Relaxed structures from a DFT study of NH2 adsorbed on Si-terminated NbSi2(10-12)

They can include metastable forms and reference structures, such as a clean host or a free molecule. Learned potentials proposed many of the starting structures, and made any amorphous part.

A slab (H2NNb27Si60), relaxed in rev-vdW-DF2 with the first 45 atoms held:
90
Lattice="14.3393 0 0 -4.658 10.7008 0 0 0 22.5" pbc="T T F"
Si 10.837 1.617 6
Si 6.56 2.243 6.037
Si -0.275 5.184 6
Si 9.787 5.81 6.037
Si 2.952 8.751 6
Si -1.325 9.377 6.037
Si 13.782 0.504 6.487
Si 2.67 4.071 6.487
Si 5.897 7.638 6.487
Nb 8.364 0.541 6.881
Si 4.105 1.081 6.863
Nb 11.592 4.108 6.881
Si 7.332 4.648 6.863
Nb 0.479 7.674 6.881
Si 10.559 8.215 6.863
Nb 0.284 2.986 7.313
Nb 3.511 6.553 7.313
Nb 6.738 10.12 7.313
Nb 1.702 0.082 7.744
Nb 4.929 3.648 7.744
Nb 8.156 7.215 7.744
Si 9.119 3.031 7.763
Si -1.993 6.598 7.763
Si 1.234 10.165 7.763
Si 12.238 1.901 8.138
Si 1.126 5.468 8.138
Si 4.353 9.035 8.138
Si 6.803 2.023 8.588
Si 2.526 2.649 8.626
Si 10.03 5.59 8.588
Si 5.753 6.216 8.626
Si -1.082 9.157 8.588
Si 8.981 9.783 8.626
Si 9.748 0.911 9.076
Si -1.364 4.478 9.076
Si 1.863 8.045 9.076
Nb 4.331 0.947 9.47
Si 0.071 1.487 9.451
Nb 7.558 4.514 9.47
Si 3.298 5.054 9.451
Nb 10.785 8.081 9.47
Si 6.525 8.621 9.451
Nb 10.589 3.393 9.901
Nb -0.523 6.96 9.901
Nb 2.704 10.526 9.901
Nb 12.003 0.491 10.307
Si 5.08 3.426 10.318
Nb 0.892 4.058 10.313
Si 8.312 6.992 10.318
Nb 4.12 7.629 10.315
Si -2.805 10.554 10.32
Si 8.212 2.31 10.715
Si 11.445 5.872 10.713
Si 0.337 9.423 10.706
Si 2.736 2.437 11.237
Si 12.836 3.062 11.179
Si 1.725 6.634 11.193
Si 4.948 10.199 11.168
Si 5.952 6.005 11.257
Si 9.181 9.563 11.254
Si 5.718 1.325 11.712
Si 8.933 4.897 11.699
Si -2.183 8.46 11.712
Nb 0.314 1.377 12.034
Nb 3.538 4.95 12.032
Nb 6.767 8.515 12.03
Si 10.44 1.897 12.189
Si -0.658 5.451 12.211
Si 2.568 9.044 12.206
Nb 3.335 0.22 12.412
Nb 6.571 3.779 12.399
Nb 9.804 7.337 12.406
Nb 0.07 7.981 12.849
Si 12.262 0.227 12.939
Nb 7.976 0.882 12.903
Nb 11.183 4.433 12.859
Si 1.168 3.757 12.957
Si 4.384 7.354 12.955
Si 4.165 2.667 13.214
Si 7.436 6.2 13.205
Si -3.683 9.771 13.207
Si 12.809 2.591 13.576
Si 8.9 3.332 13.603
Si 1.635 6.093 13.581
Si -2.204 6.846 13.596
Si 4.98 9.74 13.552
Si 0.903 10.323 13.576
N 6.648 0.462 14.757
H 6.258 1.298 15.201
H 2.432 10.575 15.468

A slab (H2NNb27Si60), relaxed in rev-vdW-DF2 with the first 45 atoms held:
90
Lattice="14.3393 0 0 -4.658 10.7008 0 0 0 22.5" pbc="T T F"
Si 10.837 1.617 6
Si 6.56 2.243 6.037
Si -0.275 5.184 6
Si 9.787 5.81 6.037
Si 2.952 8.751 6
Si -1.325 9.377 6.037
Si 13.782 0.504 6.487
Si 2.67 4.071 6.487
Si 5.897 7.638 6.487
Nb 8.364 0.541 6.881
Si 4.105 1.081 6.863
Nb 11.592 4.108 6.881
Si 7.332 4.648 6.863
Nb 0.479 7.674 6.881
Si 10.559 8.215 6.863
Nb 0.284 2.986 7.313
Nb 3.511 6.553 7.313
Nb 6.738 10.12 7.313
Nb 1.702 0.082 7.744
Nb 4.929 3.648 7.744
Nb 8.156 7.215 7.744
Si 9.119 3.031 7.763
Si -1.993 6.598 7.763
Si 1.234 10.165 7.763
Si 12.238 1.901 8.138
Si 1.126 5.468 8.138
Si 4.353 9.035 8.138
Si 6.803 2.023 8.588
Si 2.526 2.649 8.626
Si 10.03 5.59 8.588
Si 5.753 6.216 8.626
Si -1.082 9.157 8.588
Si 8.981 9.783 8.626
Si 9.748 0.911 9.076
Si -1.364 4.478 9.076
Si 1.863 8.045 9.076
Nb 4.331 0.947 9.47
Si 0.071 1.487 9.451
Nb 7.558 4.514 9.47
Si 3.298 5.054 9.451
Nb 10.785 8.081 9.47
Si 6.525 8.621 9.451
Nb 10.589 3.393 9.901
Nb -0.523 6.96 9.901
Nb 2.704 10.526 9.901
Nb 12.006 0.494 10.312
Si 5.1 3.43 10.322
Nb 0.899 4.06 10.306
Si 8.311 6.993 10.319
Nb 4.121 7.628 10.305
Si -2.796 10.563 10.338
Si 8.222 2.302 10.711
Si 11.447 5.873 10.707
Si 0.338 9.44 10.706
Si 12.83 3.08 11.186
Si 5.957 5.995 11.249
Si 1.716 6.638 11.171
Si 9.185 9.565 11.232
Si 4.955 10.206 11.179
Si 2.72 2.416 11.273
Si 8.934 4.904 11.71
Si -2.18 8.477 11.705
Si 5.682 1.315 11.758
Nb 0.293 1.389 12.032
Nb 3.521 4.968 12.024
Nb 6.766 8.514 12.035
Si 10.468 1.9 12.21
Si -0.662 5.469 12.218
Si 2.607 9.015 12.177
Nb 6.597 3.767 12.417
Nb 9.809 7.347 12.402
Nb 3.359 0.193 12.472
Nb 7.968 0.886 12.869
Si 1.127 3.809 12.929
Nb 11.19 4.46 12.864
Si 4.396 7.359 12.947
Nb 0.08 8.014 12.858
Si 12.283 0.214 12.951
Si 4.245 2.776 13.186
Si 7.412 6.201 13.215
Si -3.744 9.779 13.218
Si 12.763 2.575 13.579
Si 8.926 3.295 13.591
Si 1.72 6.19 13.575
Si -2.196 6.873 13.601
Si 4.932 9.735 13.576
Si 1.119 10.314 13.582
N 3.491 1.602 14.352
H 2.566 1.875 14.7
H 4.071 1.281 15.132

A slab (H2NNb27Si60), relaxed in rev-vdW-DF2 with the first 45 atoms held:
90
Lattice="14.3393 0 0 -4.658 10.7008 0 0 0 22.5" pbc="T T F"
Si 10.837 1.617 6
Si 6.56 2.243 6.037
Si -0.275 5.184 6
Si 9.787 5.81 6.037
Si 2.952 8.751 6
Si -1.325 9.377 6.037
Si 13.782 0.504 6.487
Si 2.67 4.071 6.487
Si 5.897 7.638 6.487
Nb 8.364 0.541 6.881
Si 4.105 1.081 6.863
Nb 11.592 4.108 6.881
Si 7.332 4.648 6.863
Nb 0.479 7.674 6.881
Si 10.559 8.215 6.863
Nb 0.284 2.986 7.313
Nb 3.511 6.553 7.313
Nb 6.738 10.12 7.313
Nb 1.702 0.082 7.744
Nb 4.929 3.648 7.744
Nb 8.156 7.215 7.744
Si 9.119 3.031 7.763
Si -1.993 6.598 7.763
Si 1.234 10.165 7.763
Si 12.238 1.901 8.138
Si 1.126 5.468 8.138
Si 4.353 9.035 8.138
Si 6.803 2.023 8.588
Si 2.526 2.649 8.626
Si 10.03 5.59 8.588
Si 5.753 6.216 8.626
Si -1.082 9.157 8.588
Si 8.981 9.783 8.626
Si 9.748 0.911 9.076
Si -1.364 4.478 9.076
Si 1.863 8.045 9.076
Nb 4.331 0.947 9.47
Si 0.071 1.487 9.451
Nb 7.558 4.514 9.47
Si 3.298 5.054 9.451
Nb 10.785 8.081 9.47
Si 6.525 8.621 9.451
Nb 10.589 3.393 9.901
Nb -0.523 6.96 9.901
Nb 2.704 10.526 9.901
Nb 12.003 0.494 10.306
Si 5.089 3.422 10.322
Si 8.304 6.986 10.322
Nb 4.12 7.627 10.311
Si -2.811 10.551 10.321
Nb 0.901 4.062 10.359
Si 8.216 2.305 10.712
Si 11.428 5.875 10.713
Si 0.329 9.442 10.712
Si 2.779 2.4 11.16
Si 12.85 3.089 11.211
Si 1.743 6.699 11.208
Si 9.174 9.558 11.242
Si 4.951 10.201 11.174
Si 5.96 5.995 11.251
Si 5.71 1.324 11.7
Si 8.925 4.892 11.716
Si -2.19 8.462 11.717
Nb 0.3 1.363 12.04
Nb 3.54 4.944 12.033
Nb 6.759 8.513 12.033
Si 10.458 1.9 12.205
Si -0.708 5.465 12.177
Si 2.576 9.04 12.194
Nb 3.344 0.202 12.406
Nb 6.572 3.769 12.414
Nb 9.794 7.339 12.406
Si 12.258 0.199 12.941
Nb 7.964 0.886 12.868
Nb 11.179 4.447 12.875
Si 4.407 7.349 12.947
Nb 0.067 8.036 12.884
Si 1.464 3.467 13.053
Si 4.156 2.635 13.223
Si 7.415 6.199 13.22
Si -3.708 9.759 13.208
Si 1.417 5.769 13.398
Si 12.72 2.527 13.586
Si 8.902 3.291 13.603
Si -2.236 6.863 13.597
Si 4.945 9.748 13.566
Si 1.027 10.446 13.593
N 1.153 6.977 14.706
H 1.978 7.449 15.085
H 0.513 6.724 15.463
